Relaxed surfaces of BaSrCeO4 (Pnma)

Miller indices refer to the conventional cell with roughly a = 10.7 Å, b = 3.6 Å, c = 12.7 Å. A slab's termination, or an adsorbate's site, needn't be the most stable one. Unless it was free, the lattice is the bulk crystal's, which may come from another functional.

A (001) slab (4 Ba, 4 Ce, 16 O and 4 Sr atoms), relaxed in r2SCAN:
28
Lattice="3.6098 0 0 0 10.6337 0 0 0 27.1541" pbc="T T F"
O 0.902 5.386 8.101
Ba 0.902 7.95 8.686
O 2.707 2.52 8.845
Sr 0.902 0.911 9.09
Ce 2.707 4.555 9.096
O 2.707 9.67 9.099
O 2.707 6.613 10.398
O 0.902 4.222 10.721
O 0.902 0.776 11.448
Sr 2.707 9.7 11.77
Ce 0.902 6.095 11.963
Ba 2.707 2.535 12.217
O 0.902 8.097 12.695
O 2.707 5.399 13.059
O 2.707 0.082 14.095
O 0.902 2.78 14.459
Ba 2.707 7.852 14.937
Ce 0.902 0.779 15.191
Sr 2.707 4.384 15.384
O 0.902 6.093 15.706
O 0.902 9.538 16.433
O 2.707 1.296 16.756
O 2.707 4.353 18.055
Sr 0.902 6.228 18.064
Ce 2.707 9.872 18.058
O 2.707 7.837 18.309
Ba 0.902 2.633 18.468
O 0.902 0.07 19.053
